Relaxed structures from a DFT study of Mn on Si's site in SiGe (F-43m)

They can include metastable forms and reference structures, such as a clean host or a free molecule. Learned potentials proposed many of the starting structures, and made any amorphous part.

A periodic cell (Ge108MnSi107, charge -1, net moment 4 μB), relaxed in HSE06:
216
Lattice="-0.0001 0 -16.6403 16.6402 0 0.0001 0 -16.6402 0" pbc="T T T"
Ge 0.009 -16.53 -16.622
Ge 2.779 -13.852 -16.632
Ge 8.32 -13.871 -16.638
Ge 5.553 -11.086 -16.637
Ge 8.332 -8.325 -16.638
Ge 2.807 -2.813 -16.578
Ge 5.528 -0.011 -16.633
Si 6.926 -15.261 -15.257
Si 12.489 -15.257 -15.26
Si 9.71 -12.485 -15.254
Si 15.256 -12.48 -15.255
Si 1.388 -9.704 -15.253
Si 12.482 -9.706 -15.255
Si 9.714 -6.93 -15.254
Si 15.262 -6.926 -15.263
Si 12.497 -4.15 -15.266
Si 9.708 -1.387 -15.256
Si 15.295 -1.375 -15.288
Si 1.392 -15.216 -15.222
Si 4.165 -12.47 -15.249
Si 6.942 -9.706 -15.25
Si 4.166 -6.939 -15.247
Si 1.426 -4.193 -15.231
Si 6.933 -4.163 -15.25
Si 4.178 -1.426 -15.229
Ge 5.547 -13.869 -13.866
Ge 11.1 -13.872 -13.869
Ge 2.777 -11.086 -13.861
Ge 8.324 -11.098 -13.865
Ge 13.868 -11.094 -13.869
Ge 0 -8.317 -13.868
Ge 5.553 -8.323 -13.862
Ge 11.097 -8.319 -13.868
Ge 8.324 -5.546 -13.867
Ge 13.873 -5.543 -13.873
Ge 0.02 -2.778 -13.886
Ge 11.101 -2.774 -13.874
Ge 2.783 -0.007 -13.874
Ge 8.32 -0.001 -13.867
Ge 13.885 -0.009 -13.882
Ge 0.007 -13.84 -13.843
Ge 2.774 -5.578 -13.838
Ge 5.573 -2.77 -13.839
Si 4.16 -15.258 -12.481
Si 9.709 -15.255 -12.483
Si 15.259 -15.255 -12.486
Si 1.392 -12.463 -12.464
Si 6.935 -12.484 -12.479
Si 12.482 -12.482 -12.483
Si 4.165 -9.706 -12.473
Si 9.709 -9.707 -12.481
Si 15.254 -9.706 -12.483
Si 1.39 -6.953 -12.461
Si 6.937 -6.932 -12.478
Si 12.484 -6.931 -12.485
Si 4.165 -4.165 -12.478
Si 9.713 -4.159 -12.482
Si 15.262 -4.152 -12.491
Si 1.391 -1.387 -12.486
Si 6.952 -1.389 -12.461
Si 12.487 -1.386 -12.487
Ge 2.776 -13.868 -11.091
Ge 8.322 -13.87 -11.093
Ge 13.867 -13.871 -11.099
Ge -0.001 -11.087 -11.088
Ge 5.549 -11.098 -11.09
Ge 11.095 -11.095 -11.095
Ge 2.776 -8.328 -11.08
Ge 8.321 -8.321 -11.093
Ge 13.867 -8.32 -11.098
Ge 0.001 -5.545 -11.097
Ge 5.549 -5.547 -11.088
Ge 11.095 -5.548 -11.097
Ge 2.775 -2.775 -11.095
Ge 8.331 -2.776 -11.085
Ge 13.87 -2.775 -11.098
Ge 0.003 -0.003 -11.096
Ge 5.55 -0.001 -11.091
Ge 11.096 -0.002 -11.097
Si 1.387 -15.255 -9.707
Si 6.934 -15.255 -9.704
Si 12.48 -15.255 -9.71
Si 4.161 -12.483 -9.703
Si 9.707 -12.481 -9.707
Si 15.252 -12.483 -9.711
Si 1.387 -9.71 -9.707
Si 6.933 -9.707 -9.704
Si 12.481 -9.707 -9.709
Si 4.162 -6.932 -9.701
Si 9.707 -6.933 -9.707
Si 15.252 -6.931 -9.713
Si 1.387 -4.159 -9.707
Si 6.935 -4.16 -9.702
Si 12.479 -4.16 -9.712
Si 4.16 -1.387 -9.706
Si 9.707 -1.387 -9.707
Si 15.254 -1.387 -9.708
Ge 5.547 -13.871 -8.315
Ge 11.091 -13.87 -8.321
Ge 16.637 -13.868 -8.322
Ge 2.775 -11.087 -8.325
Ge 8.319 -11.095 -8.319
Ge 13.864 -11.098 -8.323
Ge 5.547 -8.32 -8.316
Ge 11.093 -8.321 -8.321
Ge 16.637 -8.328 -8.334
Ge 2.772 -5.545 -8.317
Ge 8.318 -5.548 -8.317
Ge 13.864 -5.547 -8.325
Ge 5.543 -2.775 -8.315
Ge 11.083 -2.776 -8.329
Ge 16.638 -2.775 -8.318
Ge 2.77 -0.003 -8.317
Ge 8.318 -0.002 -8.316
Ge 13.864 -0.001 -8.323
Si 1.384 -6.953 -6.953
Si 12.461 -1.389 -6.952
Si 4.154 -15.255 -6.928
Si 9.705 -15.255 -6.93
Si 15.254 -15.258 -6.932
Si 1.381 -12.464 -6.95
Si 6.931 -12.482 -6.93
Si 12.478 -12.484 -6.934
Si 4.159 -9.706 -6.93
Si 9.704 -9.707 -6.933
Si 15.249 -9.706 -6.94
Si 6.929 -6.931 -6.928
Si 12.477 -6.932 -6.935
Si 4.151 -4.152 -6.922
Si 9.701 -4.159 -6.931
Si 15.249 -4.165 -6.936
Si 1.382 -1.387 -6.928
Si 6.926 -1.386 -6.926
Ge 2.766 -13.84 -5.57
Ge 16.637 -11.086 -5.552
Ge 13.861 -8.323 -5.551
Ge -0.001 -5.579 -5.576
Ge 13.841 -2.77 -5.575
Ge 8.314 -13.872 -5.544
Ge 13.866 -13.869 -5.547
Ge 5.546 -11.094 -5.544
Ge 11.089 -11.098 -5.548
Ge 2.773 -8.317 -5.546
Ge 8.317 -8.319 -5.546
Ge 5.541 -5.543 -5.541
Ge 11.089 -5.546 -5.547
Ge 2.753 -2.778 -5.528
Ge 8.313 -2.774 -5.54
Ge 5.529 -0.009 -5.531
Ge 11.093 -0.001 -5.547
Ge 16.631 -0.007 -5.539
Si 6.924 -15.257 -4.153
Si 12.487 -15.261 -4.156
Si 1.38 -15.216 -4.191
Si 4.158 -12.48 -4.158
Si 9.704 -12.485 -4.16
Si 15.248 -12.47 -4.165
Si 1.385 -9.704 -4.161
Si 6.932 -9.707 -4.158
Si 12.472 -9.706 -4.164
Si 4.152 -6.926 -4.151
Si 9.7 -6.93 -4.16
Si 15.248 -6.939 -4.167
Si 1.348 -4.193 -4.183
Si 12.481 -4.163 -4.164
Si 9.705 -1.387 -4.158
Si 15.236 -1.426 -4.185
Si 6.916 -4.15 -4.148
Si 4.119 -1.376 -4.126
Ge 2.765 -16.531 -2.792
Ge 11.094 -13.871 -2.775
Ge 16.634 -13.852 -2.781
Ge 5.56 -13.849 -2.765
Ge 2.773 -11.09 -2.773
Ge 8.324 -11.09 -2.774
Ge 13.861 -11.086 -2.776
Ge -0.001 -8.317 -2.774
Ge 5.547 -8.317 -2.773
Ge 11.081 -8.325 -2.776
Ge 13.85 -5.568 -2.772
Ge 2.766 -5.531 -2.768
Ge 8.314 -5.542 -2.771
Ge 5.518 -2.775 -2.751
Ge 11.097 -2.774 -2.774
Ge 16.608 -2.812 -2.837
Ge 8.315 -0.004 -2.769
Ge 13.885 -0.01 -2.781
Si 9.707 -15.256 -1.387
Si 4.17 -15.23 -1.384
Si 15.244 -15.229 -1.388
Si 1.387 -12.477 -1.387
Si 6.945 -12.469 -1.383
Si 12.469 -12.469 -1.391
Si 4.162 -9.704 -1.385
Si 9.707 -9.71 -1.387
Si 15.252 -9.704 -1.388
Si 1.387 -6.93 -1.387
Si 6.947 -6.947 -1.382
Si 12.467 -6.947 -1.391
Si 9.707 -4.157 -1.387
Si 15.253 -4.177 -1.43
Mn 1.387 -1.423 -1.386
Si 6.923 -1.387 -1.382
Si 12.491 -1.387 -1.391
Si 4.161 -4.178 -1.343
Ge 13.854 -13.849 -0.009
Ge 0 -11.09 0
Ge 11.089 -11.09 0.001
Ge 2.775 -8.317 0.001
Ge 13.867 -8.317 0
Ge 5.564 -5.569 -0.001
Ge 0.008 -5.531 -0.006
Ge 11.1 -5.542 -0.002
Ge 8.316 -2.774 0.001
Ge 13.896 -2.774 -0.022
Ge 11.099 -0.004 -0.004
